Relaxed structures from a DFT study of Hf(NEtMe)4 adsorbed on β-Si3N4(0001) with 6.0 OH and 6.0 NH per nm²

They can include metastable forms and reference structures, such as a clean host or a free molecule. Learned potentials proposed many of the starting structures, and made any amorphous part.

A slab (C12H68HfN64O9Si45), relaxed in r2SCAN+rVV10 with the first 60 atoms held:
199
Lattice="13.1581 0 0 -6.5791 11.3953 0 0 0 32" pbc="T T F"
H 10.907 0.976 5
H 6.859 1.361 5
H 1.971 1.461 5
H 4.328 4.775 5
H 0.28 5.159 5
H 8.55 5.26 5
H -2.251 8.573 5
H 6.859 8.957 5
H 1.971 9.058 5
H 4.546 1.866 5.36
H -0.657 2.727 5.36
H 9.268 3.005 5.359
H -2.033 5.664 5.36
H 5.922 6.525 5.36
H 2.689 6.803 5.359
H 4.546 9.463 5.36
H -0.657 10.323 5.36
H -3.89 10.602 5.359
N 8.772 0 6.197
Si 10.487 0.212 6.197
Si 7.731 1.379 6.197
Si 1.52 2.207 6.197
N -0.203 2.392 6.197
N 4.609 2.426 6.197
N 8.752 2.779 6.197
N 2.193 3.798 6.197
Si 3.908 4.011 6.197
Si 1.152 5.177 6.197
Si 8.099 6.006 6.197
N -1.97 6.225 6.197
N 6.376 6.191 6.197
N 2.173 6.577 6.197
N -4.386 7.597 6.197
Si -2.672 7.809 6.197
Si 7.731 8.975 6.197
Si 1.52 9.804 6.197
N -0.203 9.989 6.197
N 4.609 10.023 6.197
N -4.406 10.375 6.197
N 4.386 0 7.649
N 10.985 1.02 7.649
N 1.97 1.372 7.649
N 6.782 1.406 7.649
Si 5.059 1.591 7.649
Si -1.152 2.42 7.649
Si 9.251 3.586 7.649
N -2.193 3.799 7.649
N 4.406 4.818 7.649
N 0.203 5.205 7.649
N 8.549 5.171 7.649
Si -1.52 5.389 7.649
Si 5.427 6.218 7.649
Si 2.672 7.384 7.649
N 4.386 7.597 7.649
N -2.173 8.617 7.649
N 1.97 8.969 7.649
N 6.782 9.003 7.649
Si 5.059 9.188 7.649
Si -1.152 10.017 7.649
Si -3.908 11.183 7.649
Si 10.492 0.2 9.096
Si 7.738 1.384 9.107
Si 1.507 2.208 9.103
N -0.22 2.398 9.099
N 4.608 2.413 9.098
N 8.766 2.788 9.1
N 2.188 3.799 9.122
Si 3.91 4.001 9.098
Si 1.159 5.189 9.099
Si 8.083 6.006 9.097
N -1.968 6.204 9.101
N 6.357 6.199 9.099
N 2.181 6.592 9.099
N -4.386 7.597 9.127
Si -2.664 7.795 9.098
Si 7.741 8.991 9.098
Si 1.506 9.806 9.097
N -0.218 9.986 9.095
N 4.618 10.008 9.1
N -4.394 10.39 9.101
N 2.198 11.391 9.116
N 11.001 0.996 10.548
N 6.807 1.403 10.55
N 4.373 4.83 10.54
N 8.515 5.169 10.549
N 1.949 1.378 10.559
Si 5.09 1.594 10.563
Si -1.161 2.408 10.561
Si 9.233 3.589 10.571
N 0.218 5.229 10.554
Si -1.505 5.379 10.562
Si 5.401 6.21 10.553
Si 2.664 7.404 10.56
N -2.156 8.587 10.551
N 1.938 8.971 10.552
N 6.803 9.029 10.554
Si 5.081 9.191 10.562
Si -1.162 10.008 10.556
Si -3.9 11.208 10.561
N -2.186 11.393 10.636
N 10.958 3.794 10.668
N 4.384 7.609 10.662
N 4.606 2.476 11.932
Si 10.462 0.225 12.007
Si 1.556 2.212 12.035
N -0.157 2.434 11.962
N 8.743 2.729 11.989
Si 3.908 4.007 12.013
Si 1.158 5.155 12.017
Si 8.103 6.017 12.005
N -2.021 6.233 11.974
N 6.4 6.232 11.963
N 2.182 6.536 11.976
Si -2.687 7.816 12.013
Si 7.738 8.963 12.017
Si 1.53 9.825 12.011
N -0.179 10.028 11.978
N 4.573 10.042 11.976
N -4.385 10.331 11.97
N 8.776 0.001 12.145
Si 7.672 1.358 12.079
N 2.203 3.801 12.164
N 8.771 7.594 12.164
H 9.534 2.61 12.623
H -0.46 3.157 12.615
H -2.508 5.607 12.615
H 2.969 6.421 12.614
H 6.103 6.966 12.607
H 4.08 9.417 12.613
H -3.605 10.238 12.62
H -0.428 10.837 12.563
H 5.14 2.127 12.738
H 8.45 4.189 13.12
H -1.31 9.073 13.126
H 1.832 0.406 13.211
H 11.864 1.431 13.165
H 5.296 5.215 13.167
H -0.577 5.758 13.192
H 1.874 8.012 13.177
H 6.003 9.562 13.188
O 10.958 1.097 13.305
O 6.662 1.282 13.292
O 4.396 4.87 13.319
O 0.165 5.139 13.318
O 8.598 5.144 13.296
O -2.196 8.691 13.304
O 6.748 8.946 13.319
O 2.035 8.965 13.313
O 1.969 1.358 13.362
H 6.088 1.169 14.712
H 3.813 2.023 14.882
H -0.041 10.109 14.888
H -2.347 11.16 14.883
H 8.586 0.641 15.054
H 9.64 4.214 15.248
H 5.092 3.174 15.275
H 7.396 5.009 15.411
H 2.35 10.364 15.461
C 4.603 2.256 15.602
H 10.171 0.227 15.683
N 5.595 1.154 15.664
H -1.263 9.135 15.704
C -1.674 11.237 15.746
C 9.106 0.001 15.786
H 9.985 2.572 15.776
C -0.708 10.071 15.753
C 9.579 3.533 16.104
C 7.408 4.593 16.424
N 8.175 3.353 16.472
H 4.145 2.413 16.582
H -0.078 10.06 16.645
H -2.308 11.234 16.639
H 6.369 4.418 16.73
H -1.695 4.218 16.92
N 8.599 0.236 17.136
Hf 7.244 1.689 17.082
H 7.811 5.355 17.102
C 10.432 4.072 17.248
H 4.629 10.696 17.528
H 10.057 5.033 17.607
H 2.354 9.686 17.828
H 10.432 3.37 18.085
C 2.54 10.726 18.14
C 4.03 10.908 18.415
H -0.645 11.252 18.41
H 10.814 0.538 18.729
N 6.466 1.843 18.938
H 6.474 4.642 19.057
H 1.982 10.887 19.067
C 5.825 0.569 19.241
H 4.357 10.23 19.206
H 4.748 0.683 19.425
H 8.062 3.976 19.446
C 7.037 4.087 19.807
H 6.27 0.088 20.122
C 6.407 2.737 20.076
H 5.358 2.874 20.383
H 7.057 4.684 20.72
H 6.908 2.257 20.932

A slab (C12H68HfN64O9Si45), relaxed in r2SCAN+rVV10 with the first 60 atoms held:
199
Lattice="13.1581 0 0 -6.5791 11.3953 0 0 0 32" pbc="T T F"
H 10.907 0.976 5
H 6.859 1.361 5
H 1.971 1.461 5
H 4.328 4.775 5
H 0.28 5.159 5
H 8.55 5.26 5
H -2.251 8.573 5
H 6.859 8.957 5
H 1.971 9.058 5
H 4.546 1.866 5.36
H -0.657 2.727 5.36
H 9.268 3.005 5.359
H -2.033 5.664 5.36
H 5.922 6.525 5.36
H 2.689 6.803 5.359
H 4.546 9.463 5.36
H -0.657 10.323 5.36
H -3.89 10.602 5.359
N 8.772 0 6.197
Si 10.487 0.212 6.197
Si 7.731 1.379 6.197
Si 1.52 2.207 6.197
N -0.203 2.392 6.197
N 4.609 2.426 6.197
N 8.752 2.779 6.197
N 2.193 3.798 6.197
Si 3.908 4.011 6.197
Si 1.152 5.177 6.197
Si 8.099 6.006 6.197
N -1.97 6.225 6.197
N 6.376 6.191 6.197
N 2.173 6.577 6.197
N -4.386 7.597 6.197
Si -2.672 7.809 6.197
Si 7.731 8.975 6.197
Si 1.52 9.804 6.197
N -0.203 9.989 6.197
N 4.609 10.023 6.197
N -4.406 10.375 6.197
N 4.386 0 7.649
N 10.985 1.02 7.649
N 1.97 1.372 7.649
N 6.782 1.406 7.649
Si 5.059 1.591 7.649
Si -1.152 2.42 7.649
Si 9.251 3.586 7.649
N -2.193 3.799 7.649
N 4.406 4.818 7.649
N 0.203 5.205 7.649
N 8.549 5.171 7.649
Si -1.52 5.389 7.649
Si 5.427 6.218 7.649
Si 2.672 7.384 7.649
N 4.386 7.597 7.649
N -2.173 8.617 7.649
N 1.97 8.969 7.649
N 6.782 9.003 7.649
Si 5.059 9.188 7.649
Si -1.152 10.017 7.649
Si -3.908 11.183 7.649
Si 10.492 0.2 9.096
Si 7.738 1.384 9.107
Si 1.507 2.208 9.103
N -0.22 2.398 9.099
N 4.608 2.413 9.098
N 8.766 2.788 9.1
N 2.188 3.799 9.121
Si 3.909 4.001 9.097
Si 1.159 5.189 9.099
Si 8.082 6.006 9.097
N -1.968 6.204 9.101
N 6.357 6.199 9.099
N 2.18 6.593 9.099
N -4.386 7.597 9.127
Si -2.664 7.795 9.098
Si 7.742 8.991 9.098
Si 1.506 9.806 9.097
N -0.218 9.986 9.096
N 4.618 10.008 9.099
N -4.394 10.391 9.102
N 2.198 11.391 9.116
N 11.001 0.994 10.548
N 4.372 4.83 10.539
N 8.515 5.169 10.55
N 1.949 1.379 10.559
N 6.807 1.403 10.55
Si 5.09 1.595 10.563
Si -1.16 2.407 10.563
Si 9.234 3.591 10.57
N 0.218 5.229 10.554
Si -1.505 5.379 10.563
Si 5.399 6.21 10.551
Si 2.663 7.404 10.56
N -2.156 8.586 10.552
N 1.936 8.971 10.553
N 6.803 9.029 10.553
Si 5.081 9.189 10.56
Si -1.163 10.008 10.557
Si -3.9 11.209 10.562
N -2.187 11.394 10.636
N 10.959 3.794 10.668
N 4.382 7.608 10.659
N 4.607 2.478 11.931
Si 10.462 0.22 12.006
Si 1.557 2.213 12.037
N -0.157 2.432 11.965
N 8.747 2.73 11.987
Si 3.907 4.007 12.012
Si 1.157 5.155 12.018
Si 8.099 6.017 12.006
N -2.022 6.231 11.974
N 6.397 6.235 11.961
N 2.181 6.537 11.977
Si -2.689 7.814 12.014
Si 7.738 8.964 12.017
Si 1.529 9.826 12.011
N -0.18 10.028 11.979
N 4.571 10.038 11.974
N -4.386 10.331 11.97
N 8.776 0.001 12.145
Si 7.676 1.361 12.078
N 2.203 3.802 12.163
N 8.769 7.594 12.163
H 9.541 2.61 12.615
H -0.462 3.151 12.62
H -2.507 5.605 12.617
H 2.968 6.422 12.615
H 6.099 6.967 12.605
H 4.079 9.413 12.611
H -3.607 10.239 12.621
H -0.432 10.834 12.566
H 5.141 2.129 12.738
H 8.455 4.193 13.132
H -1.311 9.07 13.128
H 1.835 0.412 13.221
H 11.865 1.421 13.171
H 5.296 5.216 13.167
H -0.577 5.752 13.2
H 1.873 8.015 13.182
H 6.002 9.563 13.186
O 10.96 1.083 13.307
O 6.667 1.296 13.293
O 4.396 4.872 13.317
O 0.167 5.136 13.321
O 8.588 5.15 13.301
O -2.197 8.688 13.305
O 6.747 8.948 13.319
O 2.035 8.968 13.316
O 1.976 1.363 13.365
H 6.179 1.234 14.729
H 10.296 3.048 14.808
H -2.278 11.288 14.849
H 3.928 2.14 14.909
H 0.003 10.176 14.873
H 8.745 0.81 15.188
H 10.158 4.77 15.2
H 5.231 3.257 15.318
H 2.465 10.488 15.387
C 4.722 2.347 15.634
C 10.504 3.805 15.568
H 7.906 4.96 15.571
H -1.268 9.211 15.625
N 5.687 1.222 15.686
H -1.571 3.859 15.7
C -0.687 10.128 15.718
C -1.62 11.322 15.726
C 9.206 0.068 15.863
H 10.277 0.293 15.861
H 4.263 2.503 16.614
C 7.702 4.565 16.57
H -0.08 10.067 16.624
H -2.269 11.315 16.608
H 6.615 4.443 16.658
N 8.379 3.3 16.821
C 9.834 3.426 16.883
N 8.607 0.127 17.196
Hf 7.313 1.636 17.17
H 10.24 2.474 17.236
H 7.998 5.322 17.31
H 10.086 4.178 17.648
H 2.209 9.485 17.629
H 4.551 10.367 17.585
C 2.436 10.46 18.09
H -0.683 11.142 18.404
C 3.916 10.503 18.461
H 10.746 0.065 18.923
N 6.435 1.715 18.983
H 1.834 10.533 19.001
H 6.446 4.492 19.095
C 5.768 0.445 19.242
H 4.152 9.705 19.168
H 4.687 0.573 19.393
H 8.013 3.856 19.6
C 6.965 3.955 19.89
C 6.336 2.598 20.128
H -0.402 11.342 20.131
H 5.275 2.727 20.397
H 6.912 4.561 20.796
H 6.809 2.115 20.998

A slab (C12H68HfN64O9Si45), relaxed in r2SCAN+rVV10 with the first 60 atoms held:
199
Lattice="13.1581 0 0 -6.5791 11.3953 0 0 0 32" pbc="T T F"
H 10.907 0.976 5
H 6.859 1.361 5
H 1.971 1.461 5
H 4.328 4.775 5
H 0.28 5.159 5
H 8.55 5.26 5
H -2.251 8.573 5
H 6.859 8.957 5
H 1.971 9.058 5
H 4.546 1.866 5.36
H -0.657 2.727 5.36
H 9.268 3.005 5.359
H -2.033 5.664 5.36
H 5.922 6.525 5.36
H 2.689 6.803 5.359
H 4.546 9.463 5.36
H -0.657 10.323 5.36
H -3.89 10.602 5.359
N 8.772 0 6.197
Si 10.487 0.212 6.197
Si 7.731 1.379 6.197
Si 1.52 2.207 6.197
N -0.203 2.392 6.197
N 4.609 2.426 6.197
N 8.752 2.779 6.197
N 2.193 3.798 6.197
Si 3.908 4.011 6.197
Si 1.152 5.177 6.197
Si 8.099 6.006 6.197
N -1.97 6.225 6.197
N 6.376 6.191 6.197
N 2.173 6.577 6.197
N -4.386 7.597 6.197
Si -2.672 7.809 6.197
Si 7.731 8.975 6.197
Si 1.52 9.804 6.197
N -0.203 9.989 6.197
N 4.609 10.023 6.197
N -4.406 10.375 6.197
N 4.386 0 7.649
N 10.985 1.02 7.649
N 1.97 1.372 7.649
N 6.782 1.406 7.649
Si 5.059 1.591 7.649
Si -1.152 2.42 7.649
Si 9.251 3.586 7.649
N -2.193 3.799 7.649
N 4.406 4.818 7.649
N 0.203 5.205 7.649
N 8.549 5.171 7.649
Si -1.52 5.389 7.649
Si 5.427 6.218 7.649
Si 2.672 7.384 7.649
N 4.386 7.597 7.649
N -2.173 8.617 7.649
N 1.97 8.969 7.649
N 6.782 9.003 7.649
Si 5.059 9.188 7.649
Si -1.152 10.017 7.649
Si -3.908 11.183 7.649
N 8.772 0.001 9.128
Si 10.494 0.199 9.098
Si 7.739 1.393 9.097
Si 1.512 2.211 9.107
N -0.217 2.397 9.1
N 4.617 2.415 9.095
N 8.769 2.79 9.1
N 2.195 3.805 9.116
Si 3.913 3.999 9.097
Si 1.16 5.189 9.097
Si 8.084 6.006 9.099
N -1.966 6.207 9.099
N 6.358 6.19 9.099
N 2.181 6.594 9.101
N -4.384 7.592 9.121
Si -2.666 7.797 9.102
Si 7.737 8.982 9.097
Si 1.501 9.806 9.099
N -0.223 9.992 9.101
N 4.611 10.004 9.1
N -4.395 10.38 9.098
N 1.963 1.393 10.547
N 6.797 1.439 10.548
N 0.219 5.229 10.55
N 6.788 8.97 10.538
N 4.381 0.005 10.634
N 11.001 0.992 10.551
Si 5.068 1.585 10.555
Si -1.145 2.4 10.571
Si 9.255 3.604 10.56
N 4.42 4.791 10.552
N 8.522 5.171 10.553
Si -1.503 5.385 10.561
Si 5.414 6.204 10.56
Si 2.657 7.404 10.564
N -2.167 8.593 10.558
N 1.934 8.976 10.557
Si 5.079 9.173 10.555
Si -1.18 10.01 10.56
Si -3.928 11.205 10.565
N -2.183 3.792 10.666
N 4.376 7.592 10.664
N -4.452 10.346 11.934
Si 10.468 0.218 12.012
Si 7.729 1.37 12.009
N -0.153 2.404 11.989
N 4.561 2.425 11.979
N 8.774 2.733 11.97
Si 3.888 4.009 12.011
Si 1.157 5.148 12.008
Si 8.116 6.02 12.017
N -2.028 6.237 11.961
N 6.408 6.219 11.974
N 2.173 6.537 11.978
Si -2.69 7.831 12.034
Si 7.734 8.973 12.01
Si 1.521 9.822 12.019
N -0.181 10.034 11.97
N 4.557 10.031 11.965
Si 1.573 2.163 12.074
N 2.194 3.799 12.147
N 8.767 0.005 12.167
N 8.768 7.602 12.166
H 3.989 1.807 12.571
H 9.557 2.618 12.612
H -0.442 3.158 12.613
H -2.499 5.613 12.616
H 2.961 6.426 12.616
H 6.118 6.963 12.611
H 4.075 9.406 12.611
H -0.498 10.75 12.623
H -4.386 10.966 12.752
H 11.858 1.44 13.138
H 5.931 1.938 13.086
H 8.462 4.216 13.191
H 5.284 5.223 13.168
H -0.573 5.751 13.202
H 1.866 8.02 13.193
H -1.256 8.982 13.192
H 5.985 9.566 13.16
O 10.956 1.095 13.302
O 2.151 1.322 13.289
O 6.718 1.384 13.291
O 4.382 4.877 13.312
O 0.167 5.127 13.318
O 8.623 5.168 13.319
O 6.726 8.948 13.303
O 2.025 8.973 13.324
O -2.14 8.609 13.355
H 2.147 1.736 14.758
H 0.131 0.439 14.852
H -3.737 10.673 14.942
H 2.176 4.097 15.112
H -0.114 11.142 15.066
H 0.221 2.933 15.224
H -5.16 9.671 15.214
H -3.523 8.99 15.371
H 3.727 3.339 15.45
H -1.45 10.089 15.523
H 6.326 2.071 15.558
C -4.144 9.865 15.575
C -0.125 0.888 15.814
H 11.953 1.031 15.839
N 2.054 2.084 15.781
C 2.696 3.418 15.794
C -0.731 10.815 15.911
C 0.587 2.217 15.972
N 5.115 0.574 16.434
C 5.94 1.772 16.538
H 0.694 9.304 16.5
H 0.152 0.177 16.596
H 2.676 3.845 16.801
H 5.357 2.609 16.942
H 0.396 2.665 16.953
H -4.08 7.46 16.988
C 0.147 10.133 16.954
N -4.139 10.262 16.982
Hf 3.225 0.685 17.089
H 6.793 1.632 17.212
H 0.881 10.823 17.374
H 7.333 9.16 17.543
H -0.465 9.742 17.77
C -4.785 9.319 17.871
C -4.076 7.972 17.951
H -3.038 8.105 18.263
H 1.031 0.965 18.485
H 8.582 7.324 18.674
H -4.827 9.767 18.868
N 3.062 1.283 19.012
H 5.618 2.421 19.233
C 1.642 1.284 19.342
H 5.668 0.665 19.43
H 1.287 2.28 19.637
C 5.351 1.6 19.899
H 1.415 0.587 20.161
C 3.863 1.587 20.181
H 3.557 2.561 20.595
H 5.91 1.727 20.827
H 3.642 0.846 20.966

A slab (C12H68HfN64O9Si45), relaxed in r2SCAN+rVV10 with the first 60 atoms held:
199
Lattice="13.1581 0 0 -6.5791 11.3953 0 0 0 32" pbc="T T F"
H 10.907 0.976 5
H 6.859 1.361 5
H 1.971 1.461 5
H 4.328 4.775 5
H 0.28 5.159 5
H 8.55 5.26 5
H -2.251 8.573 5
H 6.859 8.957 5
H 1.971 9.058 5
H 4.546 1.866 5.36
H -0.657 2.727 5.36
H 9.268 3.005 5.359
H -2.033 5.664 5.36
H 5.922 6.525 5.36
H 2.689 6.803 5.359
H 4.546 9.463 5.36
H -0.657 10.323 5.36
H -3.89 10.602 5.359
N 8.772 0 6.197
Si 10.487 0.212 6.197
Si 7.731 1.379 6.197
Si 1.52 2.207 6.197
N -0.203 2.392 6.197
N 4.609 2.426 6.197
N 8.752 2.779 6.197
N 2.193 3.798 6.197
Si 3.908 4.011 6.197
Si 1.152 5.177 6.197
Si 8.099 6.006 6.197
N -1.97 6.225 6.197
N 6.376 6.191 6.197
N 2.173 6.577 6.197
N -4.386 7.597 6.197
Si -2.672 7.809 6.197
Si 7.731 8.975 6.197
Si 1.52 9.804 6.197
N -0.203 9.989 6.197
N 4.609 10.023 6.197
N -4.406 10.375 6.197
N 4.386 0 7.649
N 10.985 1.02 7.649
N 1.97 1.372 7.649
N 6.782 1.406 7.649
Si 5.059 1.591 7.649
Si -1.152 2.42 7.649
Si 9.251 3.586 7.649
N -2.193 3.799 7.649
N 4.406 4.818 7.649
N 0.203 5.205 7.649
N 8.549 5.171 7.649
Si -1.52 5.389 7.649
Si 5.427 6.218 7.649
Si 2.672 7.384 7.649
N 4.386 7.597 7.649
N -2.173 8.617 7.649
N 1.97 8.969 7.649
N 6.782 9.003 7.649
Si 5.059 9.188 7.649
Si -1.152 10.017 7.649
Si -3.908 11.183 7.649
Si 10.494 0.198 9.097
Si 7.738 1.385 9.105
Si 1.505 2.207 9.103
N -0.222 2.397 9.1
N 4.616 2.413 9.101
N 8.764 2.789 9.101
N 2.188 3.797 9.117
Si 3.908 4 9.096
Si 1.159 5.188 9.098
Si 8.083 6.008 9.097
N -1.97 6.206 9.098
N 6.358 6.195 9.1
N 2.182 6.59 9.098
N -4.387 7.597 9.123
Si -2.666 7.796 9.098
Si 7.742 8.991 9.099
Si 1.506 9.805 9.095
N -0.218 9.991 9.096
N 4.617 10.006 9.1
N -4.39 10.39 9.103
N 2.196 11.392 9.12
N 10.999 0.993 10.549
N 4.375 4.824 10.536
N 0.214 5.232 10.548
N 8.521 5.172 10.548
N -2.159 8.59 10.55
N 1.945 8.97 10.545
N 1.943 1.376 10.556
N 6.808 1.407 10.561
Si 5.086 1.598 10.57
Si -1.161 2.406 10.564
Si 9.24 3.599 10.566
Si -1.506 5.384 10.56
Si 5.408 6.202 10.56
Si 2.668 7.4 10.559
N 6.803 9.027 10.552
Si 5.083 9.183 10.561
Si -1.163 10.005 10.556
Si -3.904 11.208 10.568
N 4.395 0.002 10.655
N 10.961 3.796 10.665
N 4.387 7.6 10.664
N 4.579 2.491 11.922
Si 10.474 0.216 12.009
Si 7.717 1.36 12.045
Si 1.55 2.215 12.032
N -0.164 2.422 11.968
N 8.761 2.729 11.98
Si 3.879 4.024 12.004
Si 1.142 5.162 12.016
Si 8.114 6.017 12.011
N -2.018 6.239 11.969
N 6.411 6.212 11.965
N 2.174 6.537 11.972
Si -2.687 7.819 12.015
Si 7.736 8.961 12.018
Si 1.541 9.813 12.007
N -0.165 10.015 11.968
N 4.573 10.036 11.971
N -4.393 10.332 11.972
N 2.181 3.808 12.146
N -4.385 7.598 12.152
N 2.201 11.392 12.157
H 9.55 2.629 12.618
H -0.466 3.144 12.622
H -2.498 5.618 12.62
H 2.957 6.417 12.616
H 6.097 6.917 12.632
H 4.094 9.412 12.621
H -3.627 10.255 12.64
H -0.462 10.768 12.59
H 4.779 2.024 12.799
H 11.861 1.407 13.204
H 8.471 4.229 13.212
H -0.581 5.764 13.216
H 1.895 8.002 13.167
H -1.302 9.019 13.195
H 6.017 9.557 13.224
H 1.84 0.438 13.265
O 10.95 1.079 13.314
O 6.679 1.345 13.277
O 4.322 4.896 13.315
O 0.156 5.137 13.319
H 5.252 5.166 13.268
O 8.653 5.181 13.307
O -2.208 8.683 13.317
O 6.751 8.927 13.322
O 2.062 8.955 13.299
O 2.004 1.389 13.36
H 6.77 1.09 14.283
H -1.747 11.217 14.535
H 0.348 10.114 14.838
H 6.558 4.234 14.886
H 9.409 2.387 14.976
H 9.05 0.014 15.141
H 6.239 5.946 15.209
H 4.487 1.331 15.398
H -1.314 2.73 15.356
H 9.767 4.054 15.435
C 4.994 0.369 15.475
N 6.425 0.56 15.731
C 6.439 4.98 15.678
C 9.748 3.016 15.806
C 0.537 10.66 15.773
H 4.361 4.616 16.039
H 2.526 9.851 15.957
C 2.035 10.825 15.956
C 11.16 2.592 16.195
H 7.392 5.065 16.198
H -2.073 11.175 16.264
H 11.181 1.54 16.485
C 5.303 4.598 16.606
H 0.123 10.033 16.577
N 8.779 2.908 16.88
H 2.276 11.313 16.907
H -1.617 3.19 17.024
Hf 7.021 1.971 17.187
N 5.466 3.28 17.2
H 3.386 2.904 17.317
H 5.199 5.357 17.399
H 9.116 4.868 17.625
C 4.28 2.917 17.957
C 9.009 3.832 17.979
H 4.38 1.924 18.404
H -1.227 11.268 18.448
H 9.896 3.585 18.575
H 8.154 3.824 18.674
H 4.089 3.623 18.779
N 7.101 0.937 18.936
C 6.05 0 19.283
H 9.021 1.515 19.487
H -0.116 10.401 19.505
C 8.171 0.979 19.92
H 1.946 11.35 20.119
H 5.457 0.315 20.152
H 7.438 2.663 21.064
C 7.779 1.64 21.238
H 6.976 1.097 21.737
H 8.631 1.672 21.921

A slab (C12H68HfN64O9Si45), relaxed in r2SCAN+rVV10 with the first 60 atoms held:
199
Lattice="13.1581 0 0 -6.5791 11.3953 0 0 0 32" pbc="T T F"
H 10.907 0.976 5
H 6.859 1.361 5
H 1.971 1.461 5
H 4.328 4.775 5
H 0.28 5.159 5
H 8.55 5.26 5
H -2.251 8.573 5
H 6.859 8.957 5
H 1.971 9.058 5
H 4.546 1.866 5.36
H -0.657 2.727 5.36
H 9.268 3.005 5.359
H -2.033 5.664 5.36
H 5.922 6.525 5.36
H 2.689 6.803 5.359
H 4.546 9.463 5.36
H -0.657 10.323 5.36
H -3.89 10.602 5.359
N 8.772 0 6.197
Si 10.487 0.212 6.197
Si 7.731 1.379 6.197
Si 1.52 2.207 6.197
N -0.203 2.392 6.197
N 4.609 2.426 6.197
N 8.752 2.779 6.197
N 2.193 3.798 6.197
Si 3.908 4.011 6.197
Si 1.152 5.177 6.197
Si 8.099 6.006 6.197
N -1.97 6.225 6.197
N 6.376 6.191 6.197
N 2.173 6.577 6.197
N -4.386 7.597 6.197
Si -2.672 7.809 6.197
Si 7.731 8.975 6.197
Si 1.52 9.804 6.197
N -0.203 9.989 6.197
N 4.609 10.023 6.197
N -4.406 10.375 6.197
N 4.386 0 7.649
N 10.985 1.02 7.649
N 1.97 1.372 7.649
N 6.782 1.406 7.649
Si 5.059 1.591 7.649
Si -1.152 2.42 7.649
Si 9.251 3.586 7.649
N -2.193 3.799 7.649
N 4.406 4.818 7.649
N 0.203 5.205 7.649
N 8.549 5.171 7.649
Si -1.52 5.389 7.649
Si 5.427 6.218 7.649
Si 2.672 7.384 7.649
N 4.386 7.597 7.649
N -2.173 8.617 7.649
N 1.97 8.969 7.649
N 6.782 9.003 7.649
Si 5.059 9.188 7.649
Si -1.152 10.017 7.649
Si -3.908 11.183 7.649
Si 10.489 0.205 9.109
Si 7.739 1.389 9.095
Si 1.51 2.21 9.098
N -0.215 2.399 9.1
N 4.617 2.411 9.099
N 8.757 2.792 9.094
N 2.196 3.802 9.122
Si 3.914 3.998 9.099
Si 1.16 5.189 9.101
Si 8.083 6.006 9.099
N -1.964 6.206 9.101
N 6.357 6.197 9.101
N 2.188 6.589 9.098
N -4.386 7.596 9.127
Si -2.664 7.792 9.098
Si 7.739 8.989 9.097
Si 1.506 9.806 9.097
N -0.221 9.988 9.1
N 4.612 10.008 9.101
N -4.391 10.387 9.1
N 2.187 11.394 9.117
N 1.992 1.395 10.54
N 6.797 1.431 10.547
N 1.944 8.97 10.549
N 6.799 9.031 10.549
N 10.97 1.001 10.553
Si 5.076 1.584 10.559
Si -1.164 2.391 10.567
Si 9.248 3.599 10.555
N 10.96 3.793 10.637
N 4.422 4.792 10.554
N 0.22 5.223 10.554
N 8.514 5.169 10.552
Si -1.501 5.369 10.56
Si 5.413 6.21 10.562
Si 2.67 7.401 10.559
N -2.162 8.584 10.555
Si 5.074 9.202 10.571
Si -1.161 9.995 10.562
Si -3.907 11.208 10.556
N 4.389 7.606 10.666
N -2.185 11.389 10.664
N -0.158 2.377 11.935
Si 7.741 1.355 12.002
Si 1.516 2.213 12.012
N 4.568 2.435 11.976
N 8.77 2.735 11.975
Si 3.888 4.017 12.018
Si 1.144 5.15 12.027
Si 8.111 6.01 12.018
N -2.018 6.226 11.969
N 6.407 6.227 11.975
N 2.194 6.518 11.957
Si -2.687 7.806 12.017
Si 7.736 8.957 12.008
Si 1.545 9.82 12.01
N -0.167 10.009 11.974
N 4.574 10.056 11.99
N -4.389 10.329 11.966
Si 10.504 0.275 12.084
N 2.195 11.394 12.149
N 2.192 3.792 12.165
N 8.771 7.592 12.164
H 4.061 1.813 12.607
H 9.596 2.553 12.56
H -2.486 5.597 12.621
H 2.967 6.425 12.615
H 6.113 6.963 12.617
H 4.068 9.43 12.618
H -3.608 10.227 12.614
H -0.465 10.743 12.616
H -0.717 2.16 12.769
H 8.509 4.184 13.114
H 5.976 9.547 13.122
H 1.857 0.41 13.18
H 5.981 1.946 13.151
H 5.276 5.216 13.197
H -0.567 5.831 13.164
H 1.882 8.018 13.2
H -1.3 9.005 13.195
O 10.947 1.182 13.307
O 6.735 1.341 13.3
O 2.029 1.36 13.313
O 4.372 4.877 13.323
O 8.616 5.14 13.307
O 0.19 5.244 13.343
O -2.207 8.671 13.32
O 6.729 8.942 13.294
O 2.053 8.97 13.316
H 10.343 1.331 14.698
H 8.239 2.373 14.813
H 12.524 0.092 14.949
H 1.267 3.523 14.944
H 8.386 0.08 15.163
H 9.59 3.451 15.159
H -1.107 4.671 15.243
H 5.757 9.823 15.516
H -5.808 10.589 15.519
C 9.001 2.622 15.558
N 9.915 1.455 15.687
C 6.286 10.765 15.71
H 3.272 10.746 15.839
C 9.167 0.197 15.919
H 1.791 1.284 15.979
C 1.186 3.358 16.024
H 3.117 2.427 16.145
C -1.027 4.321 16.276
N -0.203 3.122 16.39
C 2.09 2.22 16.45
H 1.517 4.292 16.501
H -2.049 4.134 16.648
H 7.713 3.915 16.675
H 8.707 0.188 16.908
C 8.325 3.03 16.853
H -0.625 5.141 16.888
Hf 11.736 1.657 16.978
N 6.016 11.253 17.057
H 7.666 2.245 17.228
H -4.887 9.615 17.352
H 2.066 2.088 17.535
H 9.052 3.267 17.635
H 5.84 9.358 17.928
C 6.354 10.315 18.111
C -5.307 10.061 18.254
H -4.779 10.995 18.451
H 10.121 0.296 18.803
N 11.17 2.122 18.849
H -1.26 4.052 19.064
H -5.119 9.374 19.081
H 5.966 10.712 19.054
C 10.294 1.146 19.476
H 9.312 1.578 19.717
C -1.688 3.266 19.692
H 10.536 3.669 20.113
H 10.716 0.729 20.398
H 0.23 2.586 20.411
C -0.712 2.954 20.822
H -0.506 3.851 21.408
H -1.107 2.198 21.502
